Relaxed crystal structures

LaB3O6 (C2/c), relaxed in HSE06:
{"group": "C2/c", "cell": {"a": 9.97, "b": 8.169, "c": 6.534, "beta": 127.41}, "sites": [["La", "4e", 0, 0.2017, 0.25], ["B", "4e", 0, 0.7773, 0.25], ["B", "8f", 0.2277, 0.4301, 0.0808], ["O", "8f", 0.1028, 0.3137, 0.9891], ["O", "8f", 0.1054, 0.1158, 0.7162], ["O", "8f", 0.2037, 0.4163, 0.4983]]}

Ba2TiO4 (P21/c), relaxed in HSE06:
{"group": "P2_1/c", "cell": {"a": 6.164, "b": 7.672, "c": 11.878, "beta": 117.43}, "sites": [["Ba", "4e", 0.0241, -0.0036, 0.2998], ["Ba", "4e", 0.3045, 0.1618, 0.0726], ["Ti", "4e", 0.3449, 0.7191, 0.0836], ["O", "4e", 0.1436, 0.6771, 0.6371], ["O", "4e", 0.2665, 0.6805, 0.4308], ["O", "4e", 0.2763, 0.008, 0.5625], ["O", "4e", 0.3338, 0.2454, 0.8087]]}

Ba2TiO4 (P21/c), relaxed in r2SCAN:
{"group": "P2_1/c", "cell": {"a": 6.148, "b": 7.682, "c": 11.873, "beta": 117.44}, "sites": [["Ba", "4e", 0.0251, -0.0011, 0.3007], ["Ba", "4e", 0.3069, 0.1594, 0.0743], ["Ti", "4e", 0.3434, 0.72, 0.0828], ["O", "4e", 0.1424, 0.6755, 0.6375], ["O", "4e", 0.2591, 0.6813, 0.428], ["O", "4e", 0.2791, 0.0091, 0.5655], ["O", "4e", 0.3336, 0.2397, 0.8116]]}

Ba(BrO3)2 (C2/c), relaxed in HSE06:
{"group": "C2/c", "cell": {"a": 12.244, "b": 8.366, "c": 8.429, "beta": 128.28}, "sites": [["Ba", "4e", 0, 0.158, 0.25], ["Br", "8f", 0.192, 0.4823, 0.6956], ["O", "8f", 0.1051, 0.3507, 0.0959], ["O", "8f", 0.1433, 0.0369, 0.6438], ["O", "8f", 0.1899, 0.399, 0.5161]]}

BaSiO3 (P212121), relaxed in HSE06:
{"group": "P2_12_12_1", "cell": {"a": 4.582, "b": 5.627, "c": 12.554}, "sites": [["Ba", "4a", 0.2286, 0.1847, 0.1422], ["Si", "4a", 0.1806, 0.8036, 0.927], ["O", "4a", 0.1714, 0.2772, 0.5425], ["O", "4a", 0.2408, 0.0802, 0.9064], ["O", "4a", 0.2495, 0.6222, 0.8323]]}

Ba2SiO4 (Pnma), relaxed in HSE06:
{"group": "Pnma", "cell": {"a": 7.497, "b": 5.81, "c": 10.297}, "sites": [["Ba", "4c", 0.0064, 0.25, 0.1949], ["Ba", "4c", 0.3383, 0.25, 0.9188], ["Si", "4c", 0.2734, 0.25, 0.5793], ["O", "4c", 0.1936, 0.25, 0.4301], ["O", "4c", 0.4903, 0.25, 0.5814], ["O", "8d", 0.1952, 0.0192, 0.6497]]}

LaAsO4 (P21/c), relaxed in HSE06:
{"group": "P2_1/c", "cell": {"a": 6.781, "b": 7.235, "c": 8.428, "beta": 126.15}, "sites": [["La", "4e", 0.1871, 0.153, 0.2833], ["As", "4e", 0.3081, 0.6618, 0.196], ["O", "4e", 0.1084, 0.6606, 0.6099], ["O", "4e", 0.1758, 0.0021, 0.7456], ["O", "4e", 0.3443, 0.6052, 0.0205], ["O", "4e", 0.4018, 0.2124, 0.1195]]}

BaCO3 (Pnma), relaxed in HSE06:
{"group": "Pnma", "cell": {"a": 6.51, "b": 5.315, "c": 8.921}, "sites": [["Ba", "4c", 0.2462, 0.25, 0.0838], ["C", "4c", 0.0781, 0.25, 0.7443], ["O", "4c", 0.0844, 0.25, 0.6006], ["O", "8d", 0.0787, 0.041, 0.8163]]}

LaBO3 (P21/m), relaxed in HSE06:
{"group": "P2_1/m", "cell": {"a": 4.178, "b": 5.079, "c": 6.392, "beta": 108.58}, "sites": [["La", "2e", 0.1167, 0.25, 0.2765], ["B", "2e", 0.4998, 0.25, 0.7526], ["O", "2e", 0.8294, 0.25, 0.8854], ["O", "4f", 0.3442, 0.0174, 0.6708]]}

LaOF (R-3m), relaxed in HSE06:
{"group": "R-3m", "cell": {"a": 4.041, "c": 20.229}, "sites": [["La", "6c", 0, 0, 0.2414], ["O", "6c", 0, 0, 0.123], ["F", "6c", 0, 0, 0.3709]]}

LaOCl (P4/nmm), relaxed in HSE06:
{"group": "P4/nmm", "origin": 2, "cell": {"a": 4.113, "c": 6.946}, "sites": [["La", "2c", 0.25, 0.25, 0.1731], ["O", "2a", 0.75, 0.25, 0], ["Cl", "2c", 0.25, 0.25, 0.6306]]}

LaOF (F-43m), relaxed in HSE06:
{"group": "F-43m", "cell": {"a": 5.734}, "sites": [["La", "4a", 0, 0, 0], ["O", "4c", 0.25, 0.25, 0.25], ["F", "4d", 0.75, 0.75, 0.75]]}
